Relaxed structures from a DFT study of the ligand transfer F* + SiHCl(CH3)2 → Cl* + SiHF(CH3)2, which hands Cl to a top Ga atom (originally bonded to 5 F) on GaF3(01-12) at its fivefold site

They can include metastable forms and reference structures, such as a clean host or a free molecule. Learned potentials proposed many of the starting structures, and made any amorphous part.

A slab (C2ClF144Ga48H7Si), relaxed in r2SCAN+rVV10 with the first 56 atoms held:
203
Lattice="14.2072 0 0 0.9766 14.1736 0 0 0 27.5" pbc="T T F"
F 6.819 0.623 6
F 13.922 0.623 6
F 3.511 4.167 6.001
F 10.614 4.166 6
F 7.306 7.71 6
F 14.411 7.71 6
F 3.999 11.253 6
F 11.103 11.253 6
F 2.131 0.551 7.268
F 9.235 0.551 7.268
F 4.355 1.89 7.332
F 11.459 1.89 7.331
F 5.927 4.095 7.269
F 13.031 4.095 7.268
F 1.047 5.433 7.332
F 8.151 5.433 7.331
F 2.62 7.638 7.269
F 9.723 7.638 7.268
F 4.843 8.977 7.332
F 11.947 8.977 7.331
F 6.415 11.182 7.269
F 13.519 11.181 7.269
F 1.536 12.52 7.332
F 8.639 12.52 7.331
Ga 0.254 0.226 7.605
Ga 7.357 0.226 7.605
Ga 4.05 3.77 7.606
Ga 11.153 3.77 7.605
Ga 0.742 7.313 7.606
Ga 7.846 7.313 7.605
Ga 4.538 10.857 7.605
Ga 11.642 10.857 7.605
Ga 3.792 0.278 8.02
Ga 10.896 0.278 8.02
Ga 0.484 3.821 8.02
Ga 7.588 3.821 8.02
Ga 4.28 7.365 8.02
Ga 11.384 7.365 8.02
Ga 0.973 10.908 8.02
Ga 8.076 10.908 8.02
F 7.137 2.047 8.249
F 14.241 2.047 8.249
F 2.252 3.317 8.225
F 9.355 3.317 8.225
F 3.829 5.591 8.25
F 10.933 5.591 8.249
F 6.048 6.86 8.226
F 13.151 6.86 8.225
F 7.626 9.134 8.249
F 14.729 9.134 8.25
F 2.74 10.403 8.225
F 9.844 10.403 8.225
F 4.318 12.678 8.249
F 11.421 12.678 8.249
F 6.536 13.947 8.225
F 13.639 13.947 8.225
F 4.572 3.445 9.466
F 11.673 3.445 9.462
F 1.232 7.02 9.509
F 8.375 6.989 9.46
F 5.065 10.534 9.461
F 12.163 10.534 9.466
F 1.755 14.069 9.46
F 8.855 14.078 9.466
F 3.419 0.88 9.71
F 10.518 0.878 9.709
F 7.214 4.422 9.71
F 14.32 4.418 9.71
F 3.912 7.967 9.708
F 11.032 7.973 9.712
F 7.703 11.513 9.709
F 14.798 11.5 9.71
F 6.264 7.976 10.845
F 2.948 11.513 10.843
F 5.77 0.887 10.861
F 12.87 0.881 10.851
F 1.017 2.234 10.86
F 8.117 2.243 10.876
F 2.464 4.42 10.861
F 9.564 4.427 10.855
F 4.828 5.779 10.867
F 11.915 5.786 10.871
F 13.378 7.985 10.942
F 1.498 9.317 10.928
F 8.608 9.334 10.868
F 10.051 11.521 10.857
F 5.298 12.875 10.869
F 12.399 12.874 10.873
Ga 0.468 0.463 11.207
Ga 7.573 0.468 11.218
Ga 4.268 4.012 11.219
Ga 11.37 4.011 11.213
Ga 8.064 7.556 11.209
Ga 4.751 11.096 11.21
Ga 11.854 11.097 11.217
Ga 0.97 7.542 11.318
Ga 4.026 0.473 11.479
Ga 11.129 0.473 11.477
Ga 0.72 4.003 11.477
Ga 7.822 4.018 11.478
Ga 4.525 7.555 11.472
Ga 11.622 7.561 11.482
Ga 1.204 11.099 11.47
Ga 8.31 11.105 11.477
F 2.217 0.051 11.825
F 9.32 0.054 11.83
F 3.737 2.3 11.842
F 10.834 2.299 11.837
F 6.015 3.595 11.83
F 13.114 3.577 11.814
F 7.532 5.847 11.837
F 2.738 7.1 11.823
F 9.809 7.138 11.814
F 4.226 9.386 11.831
F 11.316 9.393 11.843
F 6.501 10.688 11.824
F 13.6 10.692 11.837
F 0.912 12.93 11.828
F 8.018 12.933 11.841
F 0.419 5.814 11.858
F 0.092 1.097 12.972
F 7.208 1.104 12.991
F 3.899 4.647 12.992
F 10.99 4.639 12.98
F 7.698 8.197 12.974
F 4.384 11.747 12.974
F 11.478 11.744 12.983
F 0.702 8.095 13.127
F 4.571 0.136 13.235
F 11.662 0.13 13.236
F 1.264 3.627 13.225
F 8.353 3.676 13.236
F 5.085 7.208 13.218
F 12.138 7.21 13.234
F 1.766 10.784 13.214
F 8.85 10.766 13.235
F 2.483 1.023 14.439
F 13.366 4.559 14.392
F 10.069 8.126 14.417
F 5.37 9.539 14.405
F 6.77 11.67 14.449
F 13.86 11.689 14.442
F 2.058 13.071 14.441
F 9.583 1.02 14.47
F 4.841 2.449 14.498
F 11.962 2.433 14.481
F 6.267 4.565 14.467
F 1.538 5.922 14.471
F 8.67 5.98 14.469
F 3.017 8.122 14.454
F 12.438 9.541 14.501
F 9.138 13.072 14.491
Ga 0.678 0.687 14.653
Ga 7.778 0.698 14.681
Ga 11.574 4.234 14.668
Ga 4.459 4.253 14.687
Ga 8.277 7.779 14.659
Ga 4.969 11.323 14.655
Ga 12.058 11.335 14.665
Ga 1.235 7.728 14.924
Ga 1.464 11.325 15.042
Ga 4.276 0.677 15.092
Ga 11.39 0.674 15.096
Ga 0.95 4.199 15.069
Ga 8.076 4.223 15.092
Ga 4.794 7.785 15.065
Ga 11.855 7.759 15.078
Ga 8.561 11.303 15.095
F 6.642 7.309 15.342
F 13.245 0.218 15.355
F 6.132 0.25 15.377
F 0.515 2.341 15.419
F 7.619 2.372 15.438
F 2.82 3.804 15.4
F 9.929 3.773 15.362
F 4.324 5.937 15.443
F 11.4 5.901 15.429
F 13.665 7.326 15.359
F 8.11 9.45 15.428
F 0.963 9.529 15.388
F 3.326 10.869 15.358
F 10.415 10.883 15.374
F 4.802 12.993 15.426
F 11.905 12.998 15.447
F 3.907 1.21 16.708
F 11.055 1.226 16.713
F 0.475 4.634 16.689
F 7.732 4.788 16.702
F 11.437 8.294 16.689
F 4.61 8.432 16.68
F 8.197 11.847 16.709
F 1.162 11.896 16.673
Cl 1.837 7.223 17.171
H 14.011 10.198 17.633
H 2.827 10.534 17.883
H 13.213 8.679 18.121
C 13.957 9.426 18.401
Si 1.415 8.709 18.714
H 3.778 9.374 18.832
C 2.822 9.891 18.761
H 13.621 9.904 19.326
H 2.697 10.531 19.64
H 1.425 7.765 19.852

A slab (C2ClF144Ga48H7Si), relaxed in r2SCAN+rVV10 with the first 56 atoms held:
203
Lattice="14.2072 0 0 0.9766 14.1736 0 0 0 27.5" pbc="T T F"
F 6.819 0.623 6
F 13.922 0.623 6
F 3.511 4.167 6.001
F 10.614 4.166 6
F 7.306 7.71 6
F 14.411 7.71 6
F 3.999 11.253 6
F 11.103 11.253 6
F 2.131 0.551 7.268
F 9.235 0.551 7.268
F 4.355 1.89 7.332
F 11.459 1.89 7.331
F 5.927 4.095 7.269
F 13.031 4.095 7.268
F 1.047 5.433 7.332
F 8.151 5.433 7.331
F 2.62 7.638 7.269
F 9.723 7.638 7.268
F 4.843 8.977 7.332
F 11.947 8.977 7.331
F 6.415 11.182 7.269
F 13.519 11.181 7.269
F 1.536 12.52 7.332
F 8.639 12.52 7.331
Ga 0.254 0.226 7.605
Ga 7.357 0.226 7.605
Ga 4.05 3.77 7.606
Ga 11.153 3.77 7.605
Ga 0.742 7.313 7.606
Ga 7.846 7.313 7.605
Ga 4.538 10.857 7.605
Ga 11.642 10.857 7.605
Ga 3.792 0.278 8.02
Ga 10.896 0.278 8.02
Ga 0.484 3.821 8.02
Ga 7.588 3.821 8.02
Ga 4.28 7.365 8.02
Ga 11.384 7.365 8.02
Ga 0.973 10.908 8.02
Ga 8.076 10.908 8.02
F 7.137 2.047 8.249
F 14.241 2.047 8.249
F 2.252 3.317 8.225
F 9.355 3.317 8.225
F 3.829 5.591 8.25
F 10.933 5.591 8.249
F 6.048 6.86 8.226
F 13.151 6.86 8.225
F 7.626 9.134 8.249
F 14.729 9.134 8.25
F 2.74 10.403 8.225
F 9.844 10.403 8.225
F 4.318 12.678 8.249
F 11.421 12.678 8.249
F 6.536 13.947 8.225
F 13.639 13.947 8.225
F 4.574 3.443 9.465
F 11.674 3.445 9.463
F 1.236 7.017 9.504
F 8.374 6.989 9.461
F 5.062 10.534 9.464
F 12.163 10.535 9.465
F 1.753 14.071 9.461
F 8.856 14.079 9.466
F 3.419 0.878 9.711
F 10.519 0.881 9.709
F 7.216 4.424 9.71
F 14.319 4.414 9.711
F 3.914 7.968 9.708
F 11.026 7.975 9.709
F 7.7 11.513 9.708
F 14.804 11.497 9.713
F 6.265 7.976 10.846
F 5.769 0.887 10.86
F 12.87 0.886 10.855
F 1.016 2.232 10.864
F 8.118 2.245 10.874
F 2.465 4.417 10.861
F 9.566 4.431 10.859
F 4.83 5.777 10.866
F 11.913 5.788 10.868
F 13.377 7.983 10.934
F 1.5 9.317 10.928
F 8.607 9.335 10.867
F 2.949 11.513 10.851
F 10.048 11.522 10.852
F 5.298 12.872 10.873
F 12.398 12.877 10.87
Ga 0.468 0.461 11.21
Ga 7.573 0.47 11.217
Ga 4.269 4.01 11.216
Ga 11.373 4.013 11.214
Ga 8.064 7.557 11.209
Ga 4.749 11.095 11.216
Ga 11.853 11.1 11.214
Ga 0.971 7.54 11.308
Ga 4.026 0.47 11.479
Ga 11.128 0.476 11.477
Ga 0.721 4.002 11.479
Ga 7.824 4.02 11.478
Ga 4.525 7.554 11.472
Ga 11.62 7.564 11.475
Ga 1.204 11.098 11.48
Ga 8.308 11.106 11.476
F 2.217 0.05 11.827
F 9.319 0.058 11.83
F 3.739 2.299 11.841
F 10.834 2.303 11.837
F 6.017 3.594 11.83
F 13.115 3.584 11.825
F 7.533 5.848 11.838
F 2.74 7.095 11.819
F 9.808 7.142 11.816
F 4.227 9.383 11.836
F 11.313 9.395 11.837
F 6.501 10.687 11.827
F 13.597 10.691 11.834
F 0.909 12.931 11.83
F 8.016 12.935 11.84
F 0.419 5.813 11.853
F 0.094 1.093 12.979
F 7.206 1.109 12.989
F 3.9 4.644 12.988
F 11.002 4.646 12.985
F 7.7 8.199 12.976
F 4.388 11.741 12.983
F 11.469 11.75 12.976
F 0.703 8.088 13.11
F 4.572 0.133 13.235
F 11.659 0.135 13.236
F 1.255 3.622 13.23
F 8.363 3.678 13.234
F 5.09 7.206 13.218
F 12.126 7.208 13.226
F 1.765 10.796 13.224
F 8.84 10.765 13.235
F 2.482 1.023 14.44
F 10.068 8.132 14.442
F 5.36 9.535 14.43
F 13.853 11.701 14.422
F 9.578 1.024 14.473
F 4.857 2.442 14.486
F 11.954 2.439 14.479
F 6.276 4.567 14.455
F 13.374 4.555 14.463
F 1.539 5.907 14.457
F 8.674 5.984 14.468
F 3.017 8.112 14.453
F 12.433 9.545 14.467
F 6.758 11.659 14.475
F 2.052 13.067 14.481
F 9.131 13.074 14.473
Ga 0.678 0.683 14.662
Ga 7.775 0.699 14.678
Ga 4.471 4.243 14.677
Ga 11.572 4.241 14.674
Ga 8.274 7.784 14.661
Ga 4.951 11.32 14.672
Ga 12.06 11.342 14.656
Ga 1.237 7.719 14.903
Ga 4.275 0.675 15.091
Ga 11.385 0.677 15.097
Ga 0.975 4.192 15.081
Ga 8.078 4.226 15.088
Ga 4.796 7.773 15.066
Ga 11.86 7.773 15.066
Ga 1.444 11.312 15.074
Ga 8.561 11.308 15.094
F 6.645 7.305 15.347
F 13.667 7.302 15.313
F 0.92 9.516 15.345
F 6.132 0.249 15.38
F 13.238 0.231 15.36
F 0.521 2.341 15.432
F 7.619 2.376 15.435
F 2.837 3.782 15.393
F 9.93 3.782 15.374
F 4.326 5.921 15.435
F 11.396 5.914 15.436
F 8.109 9.454 15.434
F 3.31 10.865 15.375
F 10.419 10.883 15.362
F 4.795 12.997 15.43
F 11.894 13.005 15.44
F 3.914 1.225 16.703
F 11.051 1.236 16.713
F 0.576 4.623 16.731
F 7.73 4.793 16.699
F 11.52 8.332 16.69
F 4.581 8.368 16.692
F 1.084 11.865 16.691
F 8.238 11.872 16.709
Cl 1.85 7.339 17.165
H 13.274 6.478 17.699
H 13.627 9.477 17.92
Si 14.305 7.187 18.465
C 13.887 8.944 18.834
H 14.715 9.464 19.317
H 1.065 5.2 19.507
H 13.016 8.98 19.493
C 0.772 6.189 19.862
H 1.633 6.67 20.329
H 14.205 6.063 20.624

A slab (C2ClF144Ga48H7Si), relaxed in r2SCAN+rVV10 with the first 56 atoms held:
203
Lattice="14.2072 0 0 0.9766 14.1736 0 0 0 27.5" pbc="T T F"
F 6.819 0.623 6
F 13.922 0.623 6
F 3.511 4.167 6.001
F 10.614 4.166 6
F 7.306 7.71 6
F 14.411 7.71 6
F 3.999 11.253 6
F 11.103 11.253 6
F 2.131 0.551 7.268
F 9.235 0.551 7.268
F 4.355 1.89 7.332
F 11.459 1.89 7.331
F 5.927 4.095 7.269
F 13.031 4.095 7.268
F 1.047 5.433 7.332
F 8.151 5.433 7.331
F 2.62 7.638 7.269
F 9.723 7.638 7.268
F 4.843 8.977 7.332
F 11.947 8.977 7.331
F 6.415 11.182 7.269
F 13.519 11.181 7.269
F 1.536 12.52 7.332
F 8.639 12.52 7.331
Ga 0.254 0.226 7.605
Ga 7.357 0.226 7.605
Ga 4.05 3.77 7.606
Ga 11.153 3.77 7.605
Ga 0.742 7.313 7.606
Ga 7.846 7.313 7.605
Ga 4.538 10.857 7.605
Ga 11.642 10.857 7.605
Ga 3.792 0.278 8.02
Ga 10.896 0.278 8.02
Ga 0.484 3.821 8.02
Ga 7.588 3.821 8.02
Ga 4.28 7.365 8.02
Ga 11.384 7.365 8.02
Ga 0.973 10.908 8.02
Ga 8.076 10.908 8.02
F 7.137 2.047 8.249
F 14.241 2.047 8.249
F 2.252 3.317 8.225
F 9.355 3.317 8.225
F 3.829 5.591 8.25
F 10.933 5.591 8.249
F 6.048 6.86 8.226
F 13.151 6.86 8.225
F 7.626 9.134 8.249
F 14.729 9.134 8.25
F 2.74 10.403 8.225
F 9.844 10.403 8.225
F 4.318 12.678 8.249
F 11.421 12.678 8.249
F 6.536 13.947 8.225
F 13.639 13.947 8.225
F 4.572 3.444 9.465
F 11.674 3.443 9.462
F 1.236 7.017 9.503
F 8.375 6.989 9.46
F 5.065 10.535 9.463
F 12.162 10.535 9.467
F 1.753 14.071 9.461
F 8.855 14.078 9.466
F 3.418 0.88 9.71
F 10.518 0.877 9.71
F 7.214 4.423 9.71
F 14.32 4.414 9.711
F 3.914 7.968 9.708
F 11.029 7.973 9.711
F 7.705 11.512 9.71
F 14.801 11.499 9.712
F 6.266 7.976 10.845
F 2.95 11.515 10.843
F 5.769 0.887 10.861
F 12.868 0.885 10.854
F 1.016 2.233 10.864
F 8.116 2.244 10.875
F 2.464 4.419 10.861
F 9.564 4.427 10.855
F 4.828 5.778 10.866
F 11.915 5.785 10.869
F 13.377 7.981 10.932
F 1.5 9.318 10.93
F 8.61 9.334 10.868
F 10.052 11.519 10.86
F 5.299 12.875 10.871
F 12.398 12.873 10.875
Ga 0.467 0.463 11.21
Ga 7.571 0.468 11.218
Ga 4.268 4.011 11.218
Ga 11.37 4.01 11.212
Ga 8.066 7.556 11.208
Ga 4.751 11.097 11.213
Ga 11.856 11.096 11.219
Ga 0.971 7.54 11.308
Ga 4.025 0.472 11.479
Ga 11.128 0.473 11.478
Ga 0.72 4.002 11.479
Ga 7.821 4.019 11.477
Ga 4.526 7.555 11.471
Ga 11.623 7.56 11.479
Ga 1.206 11.101 11.475
Ga 8.31 11.105 11.479
F 2.216 0.051 11.826
F 9.318 0.054 11.83
F 3.737 2.301 11.841
F 10.832 2.3 11.837
F 6.015 3.596 11.831
F 13.113 3.578 11.818
F 7.534 5.847 11.837
F 2.739 7.097 11.818
F 9.811 7.138 11.815
F 4.227 9.385 11.832
F 11.318 9.391 11.844
F 6.502 10.687 11.825
F 13.601 10.691 11.837
F 0.908 12.934 11.828
F 8.017 12.933 11.842
F 0.418 5.812 11.852
F 0.091 1.096 12.979
F 7.205 1.104 12.991
F 3.899 4.647 12.993
F 10.992 4.643 12.978
F 7.703 8.198 12.974
F 4.39 11.747 12.978
F 11.476 11.739 12.987
F 0.693 8.08 13.11
F 4.569 0.139 13.235
F 11.659 0.128 13.237
F 1.261 3.626 13.229
F 8.352 3.674 13.235
F 5.09 7.204 13.215
F 12.138 7.207 13.233
F 1.775 10.816 13.216
F 8.844 10.768 13.239
F 2.476 1.032 14.433
F 13.369 4.553 14.414
F 3.022 8.112 14.446
F 10.072 8.124 14.422
F 5.368 9.538 14.404
F 13.855 11.707 14.435
F 9.576 1.021 14.466
F 11.96 2.43 14.468
F 4.842 2.451 14.495
F 6.269 4.567 14.472
F 1.546 5.919 14.462
F 8.678 5.977 14.466
F 12.433 9.538 14.509
F 6.763 11.665 14.469
F 2.052 13.079 14.494
F 9.129 13.073 14.498
Ga 0.674 0.696 14.664
Ga 7.771 0.698 14.681
Ga 11.572 4.229 14.662
Ga 4.46 4.254 14.687
Ga 8.28 7.775 14.657
Ga 4.958 11.321 14.665
Ga 12.063 11.339 14.67
Ga 1.237 7.724 14.903
Ga 4.268 0.679 15.091
Ga 11.382 0.676 15.095
Ga 0.96 4.205 15.075
Ga 8.078 4.222 15.09
Ga 4.801 7.785 15.061
Ga 11.856 7.757 15.075
Ga 1.455 11.321 15.067
Ga 8.559 11.3 15.101
F 6.647 7.299 15.335
F 0.928 9.526 15.295
F 13.238 0.235 15.365
F 6.124 0.255 15.38
F 0.517 2.353 15.435
F 7.617 2.372 15.441
F 2.823 3.801 15.404
F 9.929 3.765 15.357
F 4.32 5.935 15.445
F 11.405 5.891 15.437
F 13.666 7.303 15.356
F 8.114 9.444 15.43
F 3.319 10.864 15.366
F 10.418 10.884 15.376
F 4.794 12.999 15.423
F 11.895 13.005 15.449
F 3.893 1.223 16.703
F 11.045 1.247 16.706
F 0.508 4.678 16.697
F 7.748 4.788 16.703
F 11.445 8.263 16.7
F 4.615 8.412 16.68
F 1.114 11.829 16.705
F 8.209 11.837 16.72
Cl 1.849 7.418 17.177
H 13.802 9.196 17.496
H 13.123 6.199 17.915
Si 14.426 8.211 18.393
C 13.368 6.766 18.811
H 12.437 7.118 19.261
H 1.764 9.807 19.434
H 13.874 6.098 19.509
C 1.123 9.001 19.794
H 1.734 8.28 20.338
H 14.608 9.43 20.493

A slab (ClF143Ga48), relaxed in r2SCAN+rVV10 with the first 56 atoms held:
192
Lattice="14.2072 0 0 0.9766 14.1736 0 0 0 27.5" pbc="T T F"
F 6.819 0.623 6
F 13.922 0.623 6
F 3.511 4.167 6.001
F 10.614 4.166 6
F 7.306 7.71 6
F 14.411 7.71 6
F 3.999 11.253 6
F 11.103 11.253 6
F 2.131 0.551 7.268
F 9.235 0.551 7.268
F 4.355 1.89 7.332
F 11.459 1.89 7.331
F 5.927 4.095 7.269
F 13.031 4.095 7.268
F 1.047 5.433 7.332
F 8.151 5.433 7.331
F 2.62 7.638 7.269
F 9.723 7.638 7.268
F 4.843 8.977 7.332
F 11.947 8.977 7.331
F 6.415 11.182 7.269
F 13.519 11.181 7.269
F 1.536 12.52 7.332
F 8.639 12.52 7.331
Ga 0.254 0.226 7.605
Ga 7.357 0.226 7.605
Ga 4.05 3.77 7.606
Ga 11.153 3.77 7.605
Ga 0.742 7.313 7.606
Ga 7.846 7.313 7.605
Ga 4.538 10.857 7.605
Ga 11.642 10.857 7.605
Ga 3.792 0.278 8.02
Ga 10.896 0.278 8.02
Ga 0.484 3.821 8.02
Ga 7.588 3.821 8.02
Ga 4.28 7.365 8.02
Ga 11.384 7.365 8.02
Ga 0.973 10.908 8.02
Ga 8.076 10.908 8.02
F 7.137 2.047 8.249
F 14.241 2.047 8.249
F 2.252 3.317 8.225
F 9.355 3.317 8.225
F 3.829 5.591 8.25
F 10.933 5.591 8.249
F 6.048 6.86 8.226
F 13.151 6.86 8.225
F 7.626 9.134 8.249
F 14.729 9.134 8.25
F 2.74 10.403 8.225
F 9.844 10.403 8.225
F 4.318 12.678 8.249
F 11.421 12.678 8.249
F 6.536 13.947 8.225
F 13.639 13.947 8.225
F 4.571 3.446 9.465
F 11.675 3.448 9.466
F 1.264 6.99 9.464
F 8.367 6.99 9.466
F 5.059 10.534 9.467
F 12.163 10.534 9.466
F 1.753 14.077 9.466
F 8.856 14.077 9.465
F 3.422 0.876 9.712
F 10.525 0.878 9.711
F 7.219 4.421 9.711
F 14.327 4.413 9.717
F 3.91 7.964 9.711
F 11.011 7.965 9.71
F 7.705 11.507 9.711
F 14.81 11.508 9.711
F 5.772 0.883 10.861
F 12.875 0.885 10.861
F 1.019 2.241 10.884
F 8.121 2.241 10.875
F 2.463 4.426 10.868
F 9.568 4.429 10.863
F 4.814 5.784 10.872
F 11.915 5.785 10.874
F 6.259 7.971 10.862
F 13.362 7.974 10.859
F 1.505 9.328 10.873
F 8.607 9.327 10.876
F 2.952 11.514 10.863
F 10.054 11.515 10.86
F 5.301 12.869 10.876
F 12.405 12.872 10.874
Ga 0.472 0.465 11.219
Ga 7.576 0.465 11.219
Ga 4.268 4.008 11.218
Ga 11.372 4.009 11.221
Ga 0.959 7.552 11.217
Ga 8.063 7.551 11.22
Ga 4.756 11.094 11.221
Ga 11.859 11.097 11.219
Ga 4.029 0.469 11.481
Ga 11.133 0.472 11.481
Ga 0.723 4.013 11.497
Ga 7.826 4.013 11.482
Ga 4.517 7.556 11.481
Ga 11.62 7.559 11.478
Ga 1.209 11.1 11.481
Ga 8.313 11.1 11.481
F 2.221 0.047 11.827
F 9.324 0.049 11.826
F 3.737 2.297 11.84
F 10.837 2.299 11.839
F 6.017 3.591 11.824
F 13.118 3.593 11.83
F 0.423 5.845 11.838
F 7.531 5.842 11.841
F 2.708 7.135 11.825
F 9.811 7.137 11.826
F 4.223 9.384 11.841
F 11.324 9.387 11.837
F 6.504 10.678 11.827
F 13.607 10.68 11.826
F 0.916 12.928 11.839
F 8.019 12.929 11.84
F 0.105 1.094 12.988
F 7.212 1.099 12.988
F 3.906 4.646 12.984
F 11.007 4.644 12.992
F 0.597 8.189 12.985
F 7.696 8.185 12.991
F 4.39 11.727 12.992
F 11.492 11.733 12.987
F 4.57 0.124 13.235
F 11.671 0.13 13.235
F 8.369 3.673 13.236
F 5.058 7.215 13.236
F 12.154 7.217 13.233
F 1.748 10.757 13.236
F 8.851 10.757 13.235
F 1.247 3.683 13.255
F 6.28 4.563 14.439
F 2.97 8.099 14.446
F 13.867 11.648 14.446
F 2.484 1.008 14.452
F 9.586 1.016 14.452
F 4.871 2.43 14.465
F 11.96 2.437 14.476
F 13.381 4.561 14.46
F 1.546 5.974 14.469
F 8.654 5.979 14.485
F 10.068 8.107 14.454
F 5.344 9.519 14.486
F 12.446 9.526 14.464
F 6.763 11.644 14.451
F 2.041 13.058 14.483
F 9.145 13.062 14.471
Ga 0.682 0.682 14.676
Ga 7.785 0.685 14.678
Ga 4.482 4.226 14.671
Ga 11.577 4.235 14.684
Ga 1.169 7.774 14.674
Ga 8.267 7.776 14.682
Ga 4.962 11.318 14.684
Ga 12.066 11.322 14.678
Ga 4.287 0.67 15.094
Ga 11.388 0.673 15.096
Ga 0.969 4.224 15.15
Ga 8.076 4.212 15.096
Ga 4.767 7.752 15.098
Ga 11.869 7.765 15.091
Ga 1.458 11.296 15.098
Ga 8.565 11.301 15.095
F 2.835 3.762 15.348
F 6.141 0.232 15.37
F 13.241 0.234 15.367
F 0.521 2.354 15.428
F 7.625 2.36 15.431
F 9.932 3.786 15.378
F 4.316 5.898 15.432
F 11.419 5.913 15.435
F 6.622 7.323 15.375
F 13.723 7.333 15.352
F 1.011 9.445 15.433
F 8.11 9.451 15.437
F 3.315 10.869 15.375
F 10.421 10.869 15.37
F 4.809 12.994 15.44
F 11.909 12.996 15.435
F 11.032 1.24 16.701
F 3.938 1.25 16.696
F 7.699 4.767 16.7
F 4.399 8.308 16.704
F 11.53 8.336 16.698
F 1.085 11.848 16.704
F 8.208 11.87 16.699
Cl 0.579 4.866 17.148
